Relaxed structures from a DFT study of these cases:
- Zn in place of one Si atom in the top plane of the Si-terminated Mo3Si(110) surface
- Zn in place of one Si atom 3.2 Å below the Si-terminated Mo3Si(110) surface

They can include metastable forms, forms that only their symmetry keeps from distorting, and reference structures, such as a clean host or a free molecule. Many lattices were held, and may come from another functional. Learned potentials proposed many of the starting structures, and made any amorphous part.

A slab (36 Mo, 15 Si and 1 Zn atoms), relaxed in rev-vdW-DF2 with the first 16 atoms held:
52
Lattice="8.4742 0 0 -2.8247 7.9895 0 0 0 23.9" pbc="T T F"
Si 0 0 5.5
Si 4.237 0 5.5
Si -1.412 3.995 5.5
Si 2.825 3.995 5.5
Mo 6.356 1.498 6.365
Mo 0.706 2.497 6.365
Mo 0.706 5.493 6.365
Mo 3.531 6.491 6.365
Mo 2.119 0 7.23
Mo 3.531 1.997 7.23
Mo 4.943 3.995 7.23
Mo -2.119 5.992 7.23
Mo 7.768 0.499 8.095
Mo -0.706 3.495 8.095
Mo 2.119 4.494 8.095
Mo 2.119 7.49 8.095
Si 1.408 2 8.934
Si 5.651 1.996 8.932
Si 0.001 5.992 8.929
Si 4.233 5.995 8.934
Mo 3.511 0.513 9.83
Mo 3.554 3.479 9.839
Mo 6.336 4.508 9.83
Mo -2.102 7.479 9.829
Mo 6.351 0.007 10.685
Mo 7.76 1.999 10.685
Mo 0.706 3.997 10.658
Mo 2.117 5.992 10.658
Mo 2.109 1.501 11.546
Mo 4.937 5.501 11.546
Mo -0.702 6.488 11.545
Mo 4.96 2.485 11.562
Si 4.225 0.001 12.41
Si 8.464 0.007 12.42
Si 2.826 3.993 12.403
Si 7.056 4.006 12.41
Mo 0.624 2.557 13.26
Mo 0.789 5.434 13.264
Mo 3.447 6.549 13.26
Mo 6.412 1.458 13.351
Mo 2.117 0.01 14.11
Mo 3.513 2.011 14.088
Mo 4.925 4.007 14.088
Mo 6.346 5.99 14.11
Mo 7.867 0.429 15.04
Mo -0.742 3.567 15.025
Mo 2.04 7.499 15.025
Mo 2.196 4.439 15.076
Si 1.353 2.049 15.645
Si 0.051 5.956 15.632
Si 4.169 6.031 15.645
Zn 5.663 1.988 15.854

A slab (36 Mo, 15 Si and 1 Zn atoms), relaxed in rev-vdW-DF2 with the first 16 atoms held:
52
Lattice="8.4742 0 0 -2.8247 7.9895 0 0 0 23.9" pbc="T T F"
Si 0 0 5.5
Si 4.237 0 5.5
Si -1.412 3.995 5.5
Si 2.825 3.995 5.5
Mo 6.356 1.498 6.365
Mo 0.706 2.497 6.365
Mo 0.706 5.493 6.365
Mo 3.531 6.491 6.365
Mo 2.119 0 7.23
Mo 3.531 1.997 7.23
Mo 4.943 3.995 7.23
Mo -2.119 5.992 7.23
Mo 7.768 0.499 8.095
Mo -0.706 3.495 8.095
Mo 2.119 4.494 8.095
Mo 2.119 7.49 8.095
Si 1.408 1.998 8.935
Si 5.652 1.995 8.934
Si -0.001 5.993 8.942
Si 4.234 5.996 8.936
Mo 3.511 0.518 9.834
Mo 3.552 3.48 9.832
Mo 6.331 4.507 9.834
Mo -2.094 7.473 9.82
Mo 6.344 0.006 10.662
Mo 7.759 2.006 10.662
Mo 0.708 3.993 10.668
Mo 2.121 5.991 10.668
Mo -0.698 6.486 11.55
Mo 2.126 1.512 11.552
Mo 4.95 2.492 11.56
Mo 4.932 5.481 11.552
Si 4.234 -0.001 12.419
Si -1.413 3.998 12.419
Si 2.827 3.993 12.42
Zn -2.818 7.985 12.42
Mo 6.426 1.448 13.283
Mo 0.625 2.559 13.279
Mo 0.785 5.437 13.274
Mo 3.445 6.547 13.279
Mo 3.528 1.995 14.124
Mo 4.944 3.999 14.124
Mo -2.11 5.984 14.139
Mo -0.696 7.984 14.139
Mo 7.829 0.457 15.107
Mo -0.763 3.536 15.088
Mo 2.182 4.449 15.081
Mo 2.062 7.532 15.088
Si 5.718 1.949 15.657
Si 1.352 2.035 15.655
Si 0.062 5.949 15.654
Si 4.181 6.037 15.655
